Relaxed structures from a DFT study of AlMe2Cl adsorbed on amorphous HfO2 with 6.7 F per nm²

They can include metastable forms and reference structures, such as a clean host or a free molecule. Learned potentials proposed many of the starting structures, and made any amorphous part.

A slab (AlC2ClF8H12Hf28O55), relaxed in r2SCAN+rVV10 with the first 49 atoms held:
107
Lattice="11.0452 0 0 -0.3012 10.8186 0 0 0 34" pbc="T T F"
H 3.936 6.808 5
O 4.146 7.473 5.655
H 0.503 1.544 6.021
H 2.618 3.776 6.006
O 1.034 0.885 6.479
O 1.971 3.436 6.627
H 6.892 8.544 6.691
O 1.544 9.102 6.869
O 9.528 8.735 7.066
Hf 3.057 7.979 7.209
H 4.377 10.627 7.22
O 2.018 6.307 7.3
O 4.565 9.685 7.311
O 6.901 8.257 7.61
Hf -0.088 9.996 7.559
O 10.165 4.413 7.75
Hf 2.333 1.742 7.914
O 4.261 1.958 7.916
Hf 1.026 4.792 7.981
H 6.879 6.044 7.958
O 9.872 0.572 8.287
O 6.962 5.309 8.578
O 7.571 2.533 8.751
Hf 8.725 8.243 8.782
O 1.72 0.124 8.932
Hf 5.617 9.168 9.042
O 1.548 3.061 9.13
Hf 8.717 4.309 9.109
O 3.958 7.954 9.117
Hf 5.618 2.347 9.356
O 9.403 6.454 9.389
O 10.53 9.066 9.431
O 5.564 0.263 9.567
Hf 8.797 1.012 9.78
O 7.66 9.826 9.836
O 0.983 5.385 9.872
O 5.046 4.194 9.951
O 6.887 7.56 9.973
O 9.74 2.813 10.215
Hf 6.206 5.764 10.69
O 1.466 8.172 10.661
Hf 0.733 10.249 10.7
Hf -0.152 6.857 10.828
Hf 0.517 3.438 10.92
O 7.726 4.499 10.956
O 4.279 2.079 11.061
O 6.846 1.814 11.203
Hf 3.387 7.977 11.179
O 5.192 9.052 11.168
O 9.931 0.172 11.283
O 0.965 1.492 11.351
O 4.181 6.146 11.361
O 10.301 5.039 11.611
O 2.747 10.179 11.572
Hf 5.184 0.325 11.654
Hf 4.035 3.957 11.815
O 9.409 8.106 11.8
Hf 7.384 8.733 11.763
O 2.045 4.098 12.187
O 6.857 6.858 12.402
Hf 7.392 3.189 12.604
O 5.781 4.403 12.643
O 6.67 10.453 12.601
O 0.384 9.899 12.738
O 0.394 6.861 12.938
Hf 10.739 1.067 12.986
O -0.049 3.133 13.241
O 2.965 8.089 13.238
O 8.791 1.735 13.288
O 4.38 0.18 13.508
O 3.797 2.753 13.543
Hf 10.301 5.112 13.595
O 8.31 4.733 13.741
Hf 2.216 10.107 13.738
Hf 10.13 8.554 13.751
O 7.946 8.679 13.9
O 1.531 1.183 14.017
O 6.406 1.941 14
Hf 1.923 3.3 14.126
Hf 7.737 0.34 14.294
Hf 7.504 6.605 14.25
O 3.322 5.179 14.389
Hf 1.917 6.85 14.419
O 9.623 10.537 14.539
O 9.499 6.784 14.615
O 0.858 5.018 14.834
F 5.508 7.145 14.8
Hf 4.606 1.595 14.936
O 0.935 8.598 14.873
F 6.118 0.098 15.598
F 3.022 10.806 15.614
F 5.196 3.513 15.796
Hf 4.652 5.5 15.789
F 2.868 2.618 15.866
F 6.786 5.522 15.886
F 3.186 7.074 16.048
Al 9.799 10.607 16.409
Cl 8.619 1.524 16.507
H 7.76 8.966 16.637
H 9.277 8.072 16.827
H 1.165 1.226 16.873
C 8.786 9.031 17.021
C 0.682 0.342 17.289
H 1.129 10.366 17.309
F 4.222 5.294 17.616
H 8.693 9.107 18.11
H 0.423 0.574 18.329

A slab (AlC2ClF8H12Hf28O55), relaxed in r2SCAN+rVV10 with the first 49 atoms held:
107
Lattice="11.0452 0 0 -0.3012 10.8186 0 0 0 34" pbc="T T F"
H 3.936 6.808 5
O 4.146 7.473 5.655
H 0.503 1.544 6.021
H 2.618 3.776 6.006
O 1.034 0.885 6.479
O 1.971 3.436 6.627
H 6.892 8.544 6.691
O 1.544 9.102 6.869
O 9.528 8.735 7.066
Hf 3.057 7.979 7.209
H 4.377 10.627 7.22
O 2.018 6.307 7.3
O 4.565 9.685 7.311
O 6.901 8.257 7.61
Hf -0.088 9.996 7.559
O 10.165 4.413 7.75
Hf 2.333 1.742 7.914
O 4.261 1.958 7.916
Hf 1.026 4.792 7.981
H 6.879 6.044 7.958
O 9.872 0.572 8.287
O 6.962 5.309 8.578
O 7.571 2.533 8.751
Hf 8.725 8.243 8.782
O 1.72 0.124 8.932
Hf 5.617 9.168 9.042
O 1.548 3.061 9.13
Hf 8.717 4.309 9.109
O 3.958 7.954 9.117
Hf 5.618 2.347 9.356
O 9.403 6.454 9.389
O 10.53 9.066 9.431
O 5.564 0.263 9.567
Hf 8.797 1.012 9.78
O 7.66 9.826 9.836
O 0.983 5.385 9.872
O 5.046 4.194 9.951
O 6.887 7.56 9.973
O 9.74 2.813 10.215
Hf 6.206 5.764 10.69
O 1.466 8.172 10.661
Hf 0.733 10.249 10.7
Hf -0.152 6.857 10.828
Hf 0.517 3.438 10.92
O 7.726 4.499 10.956
O 4.279 2.079 11.061
O 6.846 1.814 11.203
Hf 3.387 7.977 11.179
O 5.192 9.052 11.168
O 9.968 0.186 11.246
O 0.994 1.505 11.348
O 4.188 6.144 11.366
Hf 5.159 0.307 11.648
O 10.291 5.046 11.608
O 2.786 10.183 11.562
Hf 7.384 8.716 11.748
Hf 4.025 3.961 11.801
O 9.405 8.121 11.806
O 2.041 4.118 12.187
O 6.859 6.84 12.393
O 6.694 10.456 12.545
Hf 7.377 3.169 12.628
O 5.768 4.365 12.658
O 0.433 9.899 12.716
O 0.399 6.861 12.928
Hf 10.746 1.074 12.977
O -0.056 3.154 13.24
O 2.968 8.11 13.235
O 8.793 1.762 13.303
O 4.38 0.244 13.52
O 3.782 2.796 13.555
Hf 10.284 5.132 13.591
Hf 2.225 10.127 13.736
O 8.295 4.733 13.757
Hf 10.14 8.605 13.754
O 7.895 8.671 13.922
O 1.532 1.206 14.025
Hf 1.896 3.332 14.126
Hf 7.863 0.203 14.224
O 6.461 1.845 14.212
Hf 7.497 6.618 14.25
O 9.568 10.51 14.286
O 3.292 5.245 14.396
Hf 1.89 6.875 14.402
O 9.488 6.816 14.618
F 5.484 7.194 14.738
O 0.829 5.035 14.842
Hf 4.58 1.669 14.942
O 0.938 8.626 14.862
F 5.828 10.251 15.352
F 3.019 10.801 15.618
F 5.189 3.675 15.654
Hf 4.619 5.613 15.784
F 2.835 2.688 15.879
F 6.775 5.661 15.952
F 3.155 7.153 16.056
Cl 8.325 0.367 16.874
Al 5.9 10.465 17.111
H 5.608 2.27 17.276
H 4.108 1.318 17.513
C 5.202 1.291 17.552
F 4.211 5.332 17.616
H 6.403 8.024 17.615
H 4.688 8.376 17.873
C 5.701 8.767 18.011
H 5.397 1.278 18.634
H 5.878 8.814 19.087

A slab (AlC2ClF8H12Hf28O55), relaxed in r2SCAN+rVV10 with the first 49 atoms held:
107
Lattice="11.0452 0 0 -0.3012 10.8186 0 0 0 34" pbc="T T F"
H 3.936 6.808 5
O 4.146 7.473 5.655
H 0.503 1.544 6.021
H 2.618 3.776 6.006
O 1.034 0.885 6.479
O 1.971 3.436 6.627
H 6.892 8.544 6.691
O 1.544 9.102 6.869
O 9.528 8.735 7.066
Hf 3.057 7.979 7.209
H 4.377 10.627 7.22
O 2.018 6.307 7.3
O 4.565 9.685 7.311
O 6.901 8.257 7.61
Hf -0.088 9.996 7.559
O 10.165 4.413 7.75
Hf 2.333 1.742 7.914
O 4.261 1.958 7.916
Hf 1.026 4.792 7.981
H 6.879 6.044 7.958
O 9.872 0.572 8.287
O 6.962 5.309 8.578
O 7.571 2.533 8.751
Hf 8.725 8.243 8.782
O 1.72 0.124 8.932
Hf 5.617 9.168 9.042
O 1.548 3.061 9.13
Hf 8.717 4.309 9.109
O 3.958 7.954 9.117
Hf 5.618 2.347 9.356
O 9.403 6.454 9.389
O 10.53 9.066 9.431
O 5.564 0.263 9.567
Hf 8.797 1.012 9.78
O 7.66 9.826 9.836
O 0.983 5.385 9.872
O 5.046 4.194 9.951
O 6.887 7.56 9.973
O 9.74 2.813 10.215
Hf 6.206 5.764 10.69
O 1.466 8.172 10.661
Hf 0.733 10.249 10.7
Hf -0.152 6.857 10.828
Hf 0.517 3.438 10.92
O 7.726 4.499 10.956
O 4.279 2.079 11.061
O 6.846 1.814 11.203
Hf 3.387 7.977 11.179
O 5.192 9.052 11.168
O 9.975 0.182 11.247
O 0.997 1.506 11.344
O 4.191 6.148 11.363
O 10.29 5.047 11.61
O 2.797 10.206 11.582
Hf 5.13 0.302 11.659
Hf 7.389 8.705 11.735
Hf 4.022 3.963 11.802
O 9.413 8.124 11.797
O 2.039 4.125 12.176
O 6.865 6.832 12.389
O 6.694 10.45 12.509
Hf 7.381 3.179 12.608
O 5.768 4.36 12.658
O 0.439 9.907 12.72
O 0.395 6.867 12.927
Hf 10.765 1.08 12.979
O -0.047 3.159 13.24
O 2.965 8.109 13.229
O 8.809 1.779 13.26
O 3.772 2.771 13.531
O 4.459 0.152 13.595
Hf 10.284 5.136 13.595
Hf 10.145 8.615 13.748
O 8.293 4.74 13.758
Hf 2.232 10.125 13.769
O 7.901 8.682 13.886
O 1.542 1.212 14.018
Hf 7.879 0.215 14.146
Hf 1.902 3.344 14.121
O 6.461 1.78 14.213
Hf 7.504 6.626 14.25
O 9.577 10.529 14.32
O 3.292 5.241 14.361
Hf 1.894 6.873 14.4
O 9.491 6.83 14.616
F 5.485 7.195 14.718
O 0.831 5.045 14.84
O 0.947 8.636 14.859
Hf 4.568 1.679 14.962
F 3.268 0.04 15.627
F 5.225 3.687 15.573
Hf 4.627 5.599 15.756
F 2.841 2.737 15.872
F 6.781 5.684 15.952
F 3.163 7.138 16.039
F 6.944 10.437 16.039
H 8.166 2.783 16.076
H 9.542 1.677 16.307
C 8.638 2.088 16.776
Al 7.442 0.704 17.489
Cl 5.301 1.376 17.478
H 9.003 2.693 17.614
F 4.227 5.318 17.583
H 8.474 9.971 19.005
C 7.484 10.435 19.05
H 6.749 9.634 19.159
H 7.755 0.204 19.971

A slab (AlC2ClF8H12Hf28O55), relaxed in r2SCAN+rVV10 with the first 49 atoms held:
107
Lattice="11.0452 0 0 -0.3012 10.8186 0 0 0 34" pbc="T T F"
H 3.936 6.808 5
O 4.146 7.473 5.655
H 0.503 1.544 6.021
H 2.618 3.776 6.006
O 1.034 0.885 6.479
O 1.971 3.436 6.627
H 6.892 8.544 6.691
O 1.544 9.102 6.869
O 9.528 8.735 7.066
Hf 3.057 7.979 7.209
H 4.377 10.627 7.22
O 2.018 6.307 7.3
O 4.565 9.685 7.311
O 6.901 8.257 7.61
Hf -0.088 9.996 7.559
O 10.165 4.413 7.75
Hf 2.333 1.742 7.914
O 4.261 1.958 7.916
Hf 1.026 4.792 7.981
H 6.879 6.044 7.958
O 9.872 0.572 8.287
O 6.962 5.309 8.578
O 7.571 2.533 8.751
Hf 8.725 8.243 8.782
O 1.72 0.124 8.932
Hf 5.617 9.168 9.042
O 1.548 3.061 9.13
Hf 8.717 4.309 9.109
O 3.958 7.954 9.117
Hf 5.618 2.347 9.356
O 9.403 6.454 9.389
O 10.53 9.066 9.431
O 5.564 0.263 9.567
Hf 8.797 1.012 9.78
O 7.66 9.826 9.836
O 0.983 5.385 9.872
O 5.046 4.194 9.951
O 6.887 7.56 9.973
O 9.74 2.813 10.215
Hf 6.206 5.764 10.69
O 1.466 8.172 10.661
Hf 0.733 10.249 10.7
Hf -0.152 6.857 10.828
Hf 0.517 3.438 10.92
O 7.726 4.499 10.956
O 4.279 2.079 11.061
O 6.846 1.814 11.203
Hf 3.387 7.977 11.179
O 5.192 9.052 11.168
O 9.882 0.176 11.311
O 0.946 1.471 11.318
O 4.187 6.143 11.368
Hf 5.176 0.322 11.648
O 10.288 5.054 11.599
O 2.747 10.173 11.557
Hf 4.027 3.954 11.83
O 9.399 8.108 11.817
Hf 7.392 8.738 11.758
O 2.046 4.086 12.2
O 6.861 6.869 12.405
Hf 7.387 3.178 12.617
O 6.672 10.45 12.6
O 5.783 4.389 12.662
O 0.37 9.89 12.724
O 0.383 6.871 12.934
Hf 10.728 1.081 12.965
O -0.052 3.141 13.136
O 2.983 8.077 13.223
O 8.784 1.738 13.376
O 4.371 0.17 13.495
O 3.776 2.744 13.552
Hf 10.302 5.112 13.582
O 8.309 4.738 13.737
Hf 2.213 10.09 13.719
Hf 10.152 8.558 13.762
O 7.949 8.708 13.949
O 1.55 1.15 13.952
O 6.414 1.924 14.038
Hf 1.885 3.258 14.165
Hf 7.507 6.6 14.247
Hf 7.728 0.284 14.303
O 3.336 5.163 14.395
Hf 1.936 6.833 14.403
O 9.634 10.563 14.545
O 9.496 6.793 14.631
O 0.87 5.04 14.789
F 5.514 7.134 14.806
O 0.958 8.587 14.847
Hf 4.588 1.579 14.924
F 6.056 0.009 15.534
F 2.984 10.78 15.604
F 5.216 3.501 15.803
Hf 4.66 5.483 15.789
F 2.913 2.571 15.876
F 6.803 5.524 15.894
F 3.188 7.059 16.046
Cl 10.899 2.495 16.124
Al 10.168 0.391 16.247
H 7.695 1.675 16.454
C 8.303 0.844 16.837
H 7.638 0.075 17.23
H 0.894 10.06 17.191
H 10.538 9.029 17.421
C -0.169 10.07 17.437
F 4.236 5.287 17.622
H 8.756 1.308 17.727
H -0.268 10.425 18.467
